Relaxed structures: Cmcm YGe3(010) on Pm-3m BaNbO3(110)

3 cells of YGe3(010) on 2 of BaNbO3(110), with [100] along [001]; the film is strained by +2.2% and −0.9% in the plane and −0.4% along its normal. The learned potential PET-MAD placed the film on the substrate, for up to three pairs of terminations. DFT then relaxed up to 6 Å on each side of the interface, with the rest of the substrate held and the rest of the film rigid, and the same atoms of each slab alone.

The interface (8 Ba, 36 Ge, 8 Nb, 24 O and 12 Y atoms), relaxed in r2SCAN+rVV10:
88
Lattice="4.0871 0 0 0 11.56 0 0 0 44.8" pbc="T T F"
O 2.045 1.558 6.525
O 2.045 7.338 6.525
Ba 0 2.951 7.6
Ba 0 8.731 7.6
Nb 2.041 0.18 7.725
Nb 2.041 5.96 7.725
O 0.003 5.768 7.759
O 0.003 11.548 7.759
O 2.043 4.267 9.126
O 2.043 10.047 9.126
O 2.044 1.361 9.294
O 2.044 7.141 9.294
O 0 2.889 10.617
Nb 2.045 2.888 10.618
Ba 4.085 5.751 10.615
O 0 8.669 10.617
Nb 2.045 8.668 10.618
Ba 4.085 11.531 10.615
O 2.044 1.445 12.079
O 2.044 4.335 12.079
O 2.044 7.225 12.079
O 2.044 10.115 12.079
Ba 4.084 2.85 13.53
O 0.004 5.773 13.512
Nb 2.049 5.76 13.509
Ba 4.085 8.655 13.504
Nb 2.042 11.541 13.547
O 4.085 11.555 13.544
O 2.046 9.972 14.837
O 2.063 4.26 14.869
O 2.036 1.374 15.035
O 2.042 7.124 14.986
O 4.086 8.561 16.323
O 0.001 2.854 16.377
Nb 2.002 2.968 16.446
Ba 4.074 5.778 16.434
Nb 2.026 8.696 16.374
Ba 4.071 0.062 16.606
O 2.042 10.072 17.663
O 2.037 4.217 17.904
Y 2.057 2.313 19.689
Y 2.05 5.854 19.674
Y 2.051 9.845 19.79
Ge 0.007 7.848 20.331
Ge 0.01 0.292 20.354
Ge 0.009 4.098 20.637
Ge 0.007 9.857 22.017
Ge 0.007 2.103 22.133
Ge 0.006 6.066 22.148
Y 2.05 0.217 23.04
Y 2.05 4.087 23.036
Y 2.05 7.949 23.038
Ge 0.006 0.234 25.263
Ge 2.052 2.158 25.33
Ge 0.006 4.087 25.263
Ge 2.052 6.011 25.33
Ge 0.006 7.94 25.263
Ge 2.052 9.865 25.33
Ge 0.01 0.233 27.729
Ge 0.01 4.086 27.729
Ge 0.01 7.939 27.729
Ge 2.05 2.161 27.796
Ge 2.05 6.015 27.796
Ge 2.05 9.868 27.796
Y 0.007 2.159 30.025
Y 0.007 6.012 30.025
Y 0.007 9.865 30.025
Ge 2.052 0.234 30.965
Ge 2.052 4.087 30.965
Ge 2.052 7.94 30.965
Ge 2.05 2.161 32.577
Ge 2.05 6.014 32.577
Ge 2.05 9.868 32.577
Y 0.007 0.233 33.52
Y 0.007 4.086 33.52
Y 0.007 7.939 33.52
Ge 2.046 0.23 35.768
Ge 0.019 2.159 35.836
Ge 2.046 4.083 35.768
Ge 0.019 6.013 35.836
Ge 2.046 7.936 35.768
Ge 0.019 9.866 35.836
Ge 2.047 0.23 38.266
Ge 0.001 2.155 38.318
Ge 2.047 4.083 38.266
Ge 0.001 6.008 38.318
Ge 2.047 7.936 38.266
Ge 0.001 9.861 38.318

The strained slab of Cmcm YGe3(010) alone (36 Ge and 12 Y atoms), relaxed in r2SCAN+rVV10:
48
Lattice="4.0871 0 0 0 11.56 0 0 0 32" pbc="T T F"
Y 2.046 2.193 6.762
Y 2.046 6.046 6.762
Y 2.046 9.9 6.762
Ge 0.003 0.267 7.28
Ge 0.003 4.12 7.28
Ge 0.003 7.973 7.28
Ge 0.003 2.193 8.986
Ge 0.003 6.047 8.986
Ge 0.003 9.9 8.986
Y 2.046 0.266 9.954
Y 2.046 4.12 9.954
Y 2.046 7.973 9.954
Ge 0.002 0.268 12.158
Ge 2.048 2.193 12.225
Ge 0.002 4.122 12.158
Ge 2.048 6.046 12.225
Ge 0.002 7.975 12.158
Ge 2.048 9.899 12.225
Ge 0.006 0.267 14.624
Ge 0.006 4.121 14.624
Ge 0.006 7.974 14.624
Ge 2.046 2.196 14.691
Ge 2.046 6.049 14.691
Ge 2.046 9.903 14.691
Y 0.003 2.193 16.919
Y 0.003 6.047 16.919
Y 0.003 9.9 16.919
Ge 2.048 0.268 17.859
Ge 2.048 4.122 17.859
Ge 2.048 7.975 17.859
Ge 2.046 2.196 19.471
Ge 2.046 6.049 19.471
Ge 2.046 9.902 19.471
Y 0.003 0.267 20.414
Y 0.003 4.121 20.414
Y 0.003 7.974 20.414
Ge 2.042 0.264 22.662
Ge 0.015 2.194 22.73
Ge 2.042 4.118 22.662
Ge 0.015 6.047 22.73
Ge 2.042 7.971 22.662
Ge 0.015 9.901 22.73
Ge 2.043 0.264 25.16
Ge 4.084 2.189 25.213
Ge 2.043 4.117 25.16
Ge 4.084 6.042 25.213
Ge 2.043 7.971 25.16
Ge 4.084 9.896 25.213

The interface (8 Ba, 36 Ge, 8 Nb, 24 O and 12 Y atoms), relaxed in r2SCAN+rVV10:
88
Lattice="4.0871 0 0 0 11.56 0 0 0 44.8" pbc="T T F"
O 2.045 1.558 6.561
O 2.045 7.338 6.561
Ba 0 2.951 7.636
Ba 0 8.731 7.636
Nb 2.041 0.18 7.761
O 0.003 5.768 7.795
Nb 2.041 5.96 7.761
O 0.003 11.548 7.795
O 2.043 4.267 9.162
O 2.043 10.047 9.162
O 2.044 1.361 9.33
O 2.044 7.141 9.33
O 0 2.889 10.653
Nb 2.045 2.888 10.654
Ba 4.085 5.751 10.651
O 0 8.669 10.653
Nb 2.045 8.668 10.654
Ba 4.085 11.531 10.651
O 2.044 1.445 12.114
O 2.044 4.335 12.114
O 2.044 7.225 12.114
O 2.044 10.115 12.114
O 0 5.753 13.541
O 4.087 11.552 13.53
Ba 0 2.856 13.57
Nb 2.043 5.76 13.578
Ba 0 8.634 13.568
Nb 2.043 11.539 13.568
O 2.043 9.994 14.809
O 2.043 4.178 14.851
O 2.043 1.308 15.068
O 2.043 7.087 15.058
O 4.086 8.651 16.309
O 4.086 2.822 16.368
Nb 2.044 3.025 16.449
Nb 2.042 8.824 16.456
Ba 0 0.095 16.708
Ba 4.086 5.902 16.76
O 2.042 4.473 17.492
O 2.043 10.31 17.475
Ge 2.038 7.681 18.953
Ge 2.048 1.376 19.494
Ge 4.075 3.948 19.994
Ge 4.081 8.726 20.017
Ge 2.033 5.482 20.057
Ge 0 11.333 20.147
Ge 2.04 2.081 22.048
Ge 2.045 9.893 22.269
Ge 2.041 6.092 22.425
Ge 4.083 7.96 22.387
Ge 4.086 0.281 22.547
Ge 4.085 3.805 22.476
Y 2.042 0.254 24.709
Y 2.042 4.107 24.709
Y 2.042 7.961 24.709
Ge 4.086 2.183 25.649
Ge 4.086 6.036 25.649
Ge 4.086 9.889 25.649
Ge 4.085 0.257 27.261
Ge 4.085 4.11 27.261
Ge 4.085 7.963 27.261
Y 2.042 2.181 28.205
Y 2.042 6.035 28.205
Y 2.042 9.888 28.205
Ge 4.084 2.183 30.433
Ge 4.084 6.036 30.433
Ge 4.084 9.889 30.433
Ge 2.043 0.253 30.5
Ge 2.043 4.107 30.5
Ge 2.043 7.96 30.5
Ge 0.001 2.181 32.9
Ge 0.001 6.035 32.9
Ge 0.001 9.888 32.9
Ge 2.041 0.257 32.966
Ge 2.041 4.11 32.966
Ge 2.041 7.963 32.966
Y 4.086 0.254 35.162
Y 4.086 4.107 35.162
Y 4.086 7.961 35.162
Ge 2.043 2.183 36.142
Ge 2.043 6.037 36.142
Ge 2.043 9.89 36.142
Ge 2.04 0.255 37.874
Ge 2.04 4.109 37.874
Ge 2.04 7.962 37.874
Y 4.084 2.184 38.337
Y 4.084 6.038 38.337
Y 4.084 9.891 38.337

The strained slab of Cmcm YGe3(010) alone (36 Ge and 12 Y atoms), relaxed in r2SCAN+rVV10:
48
Lattice="4.0871 0 0 0 11.56 0 0 0 32" pbc="T T F"
Ge 2.313 2.229 6.707
Ge 1.972 5.895 6.724
Ge 1.911 10.095 6.722
Ge 3.961 0.165 6.885
Ge 4.021 4.235 6.881
Ge 0.405 7.97 6.856
Ge 1.977 2.215 9.22
Ge 2.116 6.062 9.21
Ge 2.11 9.926 9.206
Ge 3.996 7.999 9.348
Ge 0.032 0.344 9.379
Ge 0.043 4.102 9.379
Y 2.045 0.288 11.598
Y 2.045 4.142 11.598
Y 2.045 7.995 11.598
Ge 0.002 2.217 12.538
Ge 0.002 6.07 12.538
Ge 0.002 9.924 12.538
Ge 0.001 0.291 14.15
Ge 0.001 4.144 14.15
Ge 0.001 7.998 14.15
Y 2.044 2.216 15.094
Y 2.044 6.069 15.094
Y 2.044 9.922 15.094
Ge 0 2.217 17.322
Ge 0 6.07 17.322
Ge 0 9.924 17.322
Ge 2.046 0.288 17.389
Ge 2.046 4.141 17.389
Ge 2.046 7.994 17.389
Ge 0.004 2.216 19.788
Ge 0.004 6.069 19.788
Ge 0.004 9.922 19.788
Ge 2.044 0.291 19.855
Ge 2.044 4.144 19.855
Ge 2.044 7.998 19.855
Y 0.002 0.288 22.051
Y 0.002 4.142 22.051
Y 0.002 7.995 22.051
Ge 2.045 2.218 23.031
Ge 2.045 6.071 23.031
Ge 2.045 9.924 23.031
Ge 2.043 0.289 24.763
Ge 2.043 4.143 24.763
Ge 2.043 7.996 24.763
Y 0 2.219 25.226
Y 0 6.072 25.226
Y 0 9.925 25.226

The interface (8 Ba, 36 Ge, 8 Nb, 24 O and 12 Y atoms), relaxed in r2SCAN+rVV10:
88
Lattice="4.0871 0 0 0 11.56 0 0 0 44.8" pbc="T T F"
O 2.045 1.558 6.589
O 2.045 7.338 6.589
Ba 0 2.951 7.664
Ba 0 8.731 7.664
Nb 2.041 0.18 7.789
O 0.003 5.768 7.823
Nb 2.041 5.96 7.789
O 0.003 11.548 7.823
O 2.043 4.267 9.19
O 2.043 10.047 9.19
O 2.044 1.361 9.358
O 2.044 7.141 9.358
O 0 2.889 10.681
Nb 2.045 2.888 10.683
Ba 4.085 5.751 10.68
O 0 8.669 10.681
Nb 2.045 8.668 10.683
Ba 4.085 11.531 10.68
O 2.044 1.445 12.143
O 2.044 4.335 12.143
O 2.044 7.225 12.143
O 2.044 10.115 12.143
O 0 0 13.577
Ba 4.079 2.868 13.595
O 0.002 5.78 13.576
Nb 2.043 5.754 13.584
Ba 0.012 8.654 13.579
Nb 2.047 11.544 13.583
O 2.038 4.26 14.939
O 2.054 10.055 14.963
O 2.029 1.391 15.071
O 2.057 7.166 15.07
O 4.061 2.837 16.415
O 0.025 8.611 16.366
Nb 2 2.88 16.465
Ba 0.048 5.784 16.511
Nb 2.081 8.689 16.453
Ba 4.042 11.514 16.541
O 2.103 4.567 17.583
O 1.945 10.211 17.691
Ge 1.747 1.632 18.869
Ge 2.426 7.445 18.977
Ge 2.159 4.097 19.355
Ge 2.379 9.95 19.535
Ge 3.699 0.522 19.891
Ge 0.359 6.27 19.991
Y 1.495 0.489 22.023
Y 1.448 8.209 21.974
Y 1.369 4.388 22.115
Ge 3.475 2.445 22.836
Ge 3.423 6.291 22.903
Ge 3.515 10.101 22.85
Ge 3.437 0.498 24.496
Ge 3.437 4.351 24.496
Ge 3.437 8.205 24.496
Y 1.394 2.423 25.439
Y 1.394 6.276 25.439
Y 1.394 10.13 25.439
Ge 1.396 0.495 27.735
Ge 3.437 2.424 27.668
Ge 1.396 4.348 27.735
Ge 3.437 6.277 27.668
Ge 1.396 8.202 27.735
Ge 3.437 10.131 27.668
Ge 3.44 2.423 30.134
Ge 3.44 6.276 30.134
Ge 3.44 10.13 30.134
Ge 1.394 0.498 30.201
Ge 1.394 4.352 30.201
Ge 1.394 8.205 30.201
Y 3.438 0.496 32.43
Y 3.438 4.349 32.43
Y 3.438 8.202 32.43
Ge 1.395 2.424 33.37
Ge 1.395 6.277 33.37
Ge 1.395 10.131 33.37
Ge 1.395 0.496 35
Ge 1.395 4.35 35
Ge 1.395 8.203 35
Y 3.439 2.422 35.823
Y 3.439 6.275 35.823
Y 3.439 10.129 35.823
Ge 3.463 0.502 38.296
Ge 1.395 2.393 38.265
Ge 3.463 4.356 38.296
Ge 1.395 6.246 38.265
Ge 3.463 8.209 38.296
Ge 1.395 10.1 38.265

The strained slab of Cmcm YGe3(010) alone (36 Ge and 12 Y atoms), relaxed in r2SCAN+rVV10:
48
Lattice="4.0871 0 0 0 11.56 0 0 0 33.6" pbc="T T F"
Ge 1.398 10.994 7.28
Ge 1.398 1.975 7.421
Ge 1.398 6.3 7.669
Ge 3.442 7.622 8.024
Ge 3.441 10.128 8.526
Ge 3.442 2.812 8.598
Y 1.399 0.477 10.227
Y 1.399 4.364 10.152
Y 1.399 8.161 10.286
Ge 3.442 6.227 11.117
Ge 3.442 2.385 11.17
Ge 3.442 10.108 11.175
Ge 3.442 0.448 12.741
Ge 3.442 4.302 12.741
Ge 3.442 8.155 12.741
Y 1.399 2.373 13.684
Y 1.399 6.227 13.684
Y 1.399 10.08 13.684
Ge 3.442 2.374 15.913
Ge 3.442 6.228 15.913
Ge 3.442 10.081 15.913
Ge 1.401 0.445 15.98
Ge 1.401 4.299 15.98
Ge 1.401 8.152 15.98
Ge 1.399 0.449 18.446
Ge 3.445 2.373 18.379
Ge 1.399 4.302 18.446
Ge 3.445 6.227 18.379
Ge 1.399 8.155 18.446
Ge 3.445 10.08 18.379
Y 3.443 0.446 20.674
Y 3.443 4.299 20.674
Y 3.443 8.153 20.674
Ge 1.4 2.374 21.614
Ge 1.4 6.228 21.614
Ge 1.4 10.081 21.614
Ge 1.4 0.447 23.245
Ge 1.4 4.3 23.245
Ge 1.4 8.153 23.245
Y 3.444 2.372 24.068
Y 3.444 6.226 24.068
Y 3.444 10.079 24.068
Ge 3.468 0.453 26.541
Ge 1.4 2.343 26.51
Ge 3.468 4.306 26.541
Ge 1.4 6.197 26.51
Ge 3.468 8.159 26.541
Ge 1.4 10.05 26.51
